Relaxed structures: I41md TaAs(001) on Fm-3m TaC(100)

4 cells of TaAs(001) on 5 of TaC(100), with [100] along [01-3]; the film is strained by +2.5% and +2.5% in the plane and −1.8% along its normal. The learned potential PET-MAD placed the film on the substrate, for up to three pairs of terminations. DFT then relaxed up to 6 Å on each side of the interface, with the rest of the substrate held and the rest of the film rigid, and the same atoms of each slab alone.

The interface (16 As, 30 C and 46 Ta atoms), relaxed in r2SCAN+rVV10:
92
Lattice="3.1504 6.3008 0 -6.3008 3.1504 0 0 0 36" pbc="T T F"
C -6.297 3.153 6.537
C -3.147 3.153 6.537
C 0.004 3.153 6.537
C -3.147 6.303 6.537
C 0.004 6.303 6.537
Ta -1.571 1.579 6.759
Ta -4.721 4.73 6.759
Ta -1.571 4.73 6.759
Ta 1.579 4.73 6.759
Ta -1.571 7.88 6.759
C -1.575 1.576 8.818
C -4.725 4.726 8.818
C -1.575 4.726 8.818
C 1.576 4.726 8.818
C -1.574 7.876 8.818
Ta 0 0 8.896
Ta -3.15 3.15 8.896
Ta 0 3.15 8.896
Ta -3.15 6.301 8.896
Ta 0 6.301 8.896
C 0 0 11.068
Ta -1.575 1.575 11.068
C -3.15 3.15 11.068
C 0 3.15 11.068
Ta -4.726 4.726 11.068
Ta -1.575 4.726 11.068
Ta 1.575 4.726 11.068
C -3.15 6.301 11.068
C 0 6.301 11.068
Ta -1.575 7.876 11.068
Ta -0.007 0.008 13.3
C -1.579 1.575 13.302
Ta -3.15 3.149 13.289
Ta 0.005 3.144 13.301
C -4.721 4.725 13.3
C -1.577 4.723 13.302
C 1.576 4.725 13.253
Ta -3.146 6.309 13.293
Ta -0.006 6.292 13.293
C -1.573 7.88 13.302
Ta 1.576 4.732 15.434
C -0.003 0.007 15.479
Ta -1.609 1.596 15.541
C 0.002 3.142 15.472
Ta -4.694 4.705 15.54
C -3.139 6.302 15.478
C -0.012 6.3 15.481
C -3.152 3.149 15.596
Ta -1.596 4.691 15.554
Ta -1.554 7.903 15.552
Ta 0.133 3.132 17.576
C 1.574 4.729 17.642
Ta -0.031 6.178 17.618
Ta 3.031 6.338 17.591
Ta -3.132 6.418 17.607
Ta -3.16 3.146 17.778
C -1.623 1.521 17.94
C -1.518 4.661 17.906
C -4.675 4.784 17.904
C -1.642 7.931 17.909
Ta -0.905 4 20.003
Ta -4.066 5.393 20.024
Ta -2.308 8.495 20.012
Ta 0.874 7.133 20.05
As -3.183 3.112 20.932
As 1.544 4.682 20.887
As -1.595 6.25 20.939
As -0.016 1.531 20.952
Ta -1.602 2.316 22.885
Ta -4.75 3.893 22.887
Ta -0.01 5.465 22.864
Ta -3.19 7.043 22.861
As 0.761 3.106 23.802
As -2.383 4.68 23.796
As 2.338 6.253 23.802
As -0.819 7.828 23.797
Ta -0.024 1.529 25.724
Ta -3.175 3.104 25.724
Ta 1.551 4.679 25.724
Ta -1.6 6.254 25.724
As -0.812 3.891 26.669
As -3.962 5.466 26.669
As 0.764 7.042 26.669
As -2.387 8.617 26.669
Ta 0.762 3.097 28.656
Ta -2.389 4.672 28.656
Ta 2.337 6.248 28.656
Ta -0.813 7.823 28.656
As -1.603 2.31 29.583
As -4.753 3.885 29.583
As -0.028 5.46 29.583
As -3.178 7.035 29.583

The strained slab of I41md TaAs(001) alone (16 As and 16 Ta atoms), relaxed in r2SCAN+rVV10:
32
Lattice="3.1504 6.3008 0 -6.3008 3.1504 0 0 0 22.4" pbc="T T F"
As -1.601 2.291 6.398
As -4.751 3.866 6.398
As -0.026 5.441 6.398
As -3.176 7.016 6.398
Ta 0.761 3.076 7.488
Ta -2.39 4.652 7.488
Ta 2.336 6.227 7.488
Ta -0.815 7.802 7.488
Ta -1.598 2.307 9.192
Ta -4.748 3.882 9.192
Ta -0.023 5.457 9.192
Ta -3.173 7.033 9.192
As 0.764 3.092 10.145
As -2.386 4.668 10.145
As 2.339 6.243 10.145
As -0.811 7.818 10.145
Ta -0.023 1.518 12.03
Ta -3.173 3.093 12.03
Ta 1.553 4.668 12.03
Ta -1.598 6.244 12.03
As -0.81 3.88 12.975
As -3.96 5.456 12.975
As 0.765 7.031 12.975
As -2.385 8.606 12.975
Ta 0.764 3.087 14.961
Ta -2.387 4.662 14.961
Ta 2.339 6.237 14.961
Ta -0.812 7.812 14.961
As -1.601 2.299 15.889
As -4.751 3.874 15.889
As -0.026 5.449 15.889
As -3.176 7.024 15.889
